Relaxed structures: Fm-3m KBr(100) on Fm-3m LiF(100)

2 cells of KBr(100) on 5 of LiF(100), with [010] along [01-3]; the film is strained by −4.2% and −4.2% in the plane and +0.5% along its normal. The learned potential PET-MAD placed the film on the substrate, for up to three pairs of terminations. DFT then relaxed up to 6 Å on each side of the interface, with the rest of the substrate held and the rest of the film rigid, and the same atoms of each slab alone.

The interface (12 Br, 45 F, 12 K and 45 Li atoms), relaxed in r2SCAN+rVV10:
114
Lattice="2.8046 5.6093 0 -5.6093 2.8046 0 0 0 50.4" pbc="T T F"
F -1.398 1.402 7.513
F -4.202 4.207 7.513
F -1.398 4.207 7.513
F 1.407 4.207 7.513
F -1.398 7.011 7.513
Li -2.803 2.803 7.596
Li 0.001 2.803 7.596
Li -2.803 5.607 7.596
Li 0.001 5.607 7.596
Li -2.803 8.412 7.596
Li -1.398 1.404 9.529
F -5.607 2.804 9.54
F -2.802 2.804 9.54
F 0.003 2.804 9.54
Li -4.203 4.209 9.529
Li -1.398 4.209 9.529
Li 1.407 4.209 9.529
F -2.802 5.609 9.54
F 0.003 5.609 9.54
Li -1.398 7.013 9.529
Li 0 0 11.529
F -1.402 1.402 11.529
Li -2.805 2.805 11.529
Li 0 2.805 11.529
F -4.207 4.207 11.529
F -1.402 4.207 11.529
F 1.402 4.207 11.529
Li -2.805 5.609 11.529
Li 0 5.609 11.529
F -1.402 7.012 11.529
F 0 0 13.512
Li -1.402 1.402 13.512
F -2.805 2.805 13.512
F 0 2.805 13.512
Li -4.207 4.207 13.512
Li -1.402 4.207 13.512
Li 1.402 4.207 13.512
F -2.805 5.609 13.512
F 0 5.609 13.512
Li -1.402 7.012 13.512
Li 0 0 15.495
F -1.402 1.402 15.495
Li -2.805 2.805 15.495
Li 0 2.805 15.495
F -4.207 4.207 15.495
F -1.402 4.207 15.495
F 1.402 4.207 15.495
Li -2.805 5.609 15.495
Li 0 5.609 15.495
F -1.402 7.012 15.495
F 0 0 17.479
Li -1.402 1.402 17.479
F -2.805 2.805 17.479
F 0 2.805 17.479
Li -4.207 4.207 17.479
Li -1.402 4.207 17.479
Li 1.402 4.207 17.479
F -2.805 5.609 17.479
F 0 5.609 17.479
Li -1.402 7.012 17.479
F -1.404 1.4 19.469
Li -2.8 2.8 19.464
Li -0.005 2.809 19.464
F -4.207 4.207 19.463
F -1.402 4.21 19.469
F 1.399 4.208 19.469
Li -2.801 5.614 19.464
Li 0 5.609 19.475
Li 2.8 5.605 19.464
F -1.4 7.011 19.469
F -2.8 2.792 21.444
F -0.006 2.819 21.445
Li -4.208 4.208 21.415
F -2.792 5.615 21.446
F 2.79 5.604 21.444
Li -1.419 1.396 21.476
Li -1.388 4.215 21.477
Li 1.394 4.223 21.477
F -0.001 5.609 21.494
Li -1.397 6.996 21.476
F -4.208 4.206 23.319
Li 0.004 0.042 23.372
Li -2.847 2.81 23.371
Li 0.042 2.798 23.375
Li -2.812 5.569 23.378
F -1.39 1.437 23.515
F -1.417 4.173 23.522
F 1.434 4.196 23.518
F -1.437 7.026 23.515
Li -0.001 5.612 23.646
K -1.411 2.835 26.387
K -2.81 7.04 26.414
Br -4.215 4.238 26.503
Br -0.005 5.637 26.454
Br -1.414 2.836 29.708
K -0.011 5.64 29.735
Br -2.815 7.042 29.72
K -4.219 4.238 29.754
K -1.416 2.839 33.028
Br -4.221 4.242 33.028
Br -0.014 5.644 33.028
K -2.818 7.046 33.028
Br -1.416 2.839 36.317
K -4.221 4.242 36.317
K -0.014 5.644 36.317
Br -2.818 7.046 36.317
K -1.407 2.841 39.613
Br -4.212 4.243 39.605
Br -0.005 5.645 39.605
K -2.809 7.048 39.613
Br -1.413 2.835 42.913
K -4.217 4.237 42.886
K -0.01 5.639 42.886
Br -2.816 7.042 42.913

The strained slab of Fm-3m KBr(100) alone (12 Br and 12 K atoms), relaxed in r2SCAN+rVV10:
24
Lattice="2.8046 5.6093 0 -5.6093 2.8046 0 0 0 30.24" pbc="T T F"
K -1.418 2.841 6.898
Br -4.224 4.244 6.886
Br -0.017 5.646 6.875
K -2.821 7.048 6.93
Br -1.419 2.844 10.188
K -4.223 4.245 10.191
K -0.016 5.648 10.184
Br -2.822 7.05 10.206
K -1.423 2.849 13.48
Br -4.228 4.251 13.48
Br -0.021 5.654 13.48
K -2.826 7.056 13.48
Br -1.423 2.849 16.769
K -4.228 4.251 16.769
K -0.021 5.654 16.769
Br -2.826 7.056 16.769
K -1.414 2.85 20.065
Br -4.22 4.252 20.057
Br -0.013 5.655 20.057
K -2.816 7.057 20.065
K -4.224 4.246 23.338
K -0.017 5.649 23.338
Br -1.42 2.845 23.365
Br -2.823 7.051 23.365
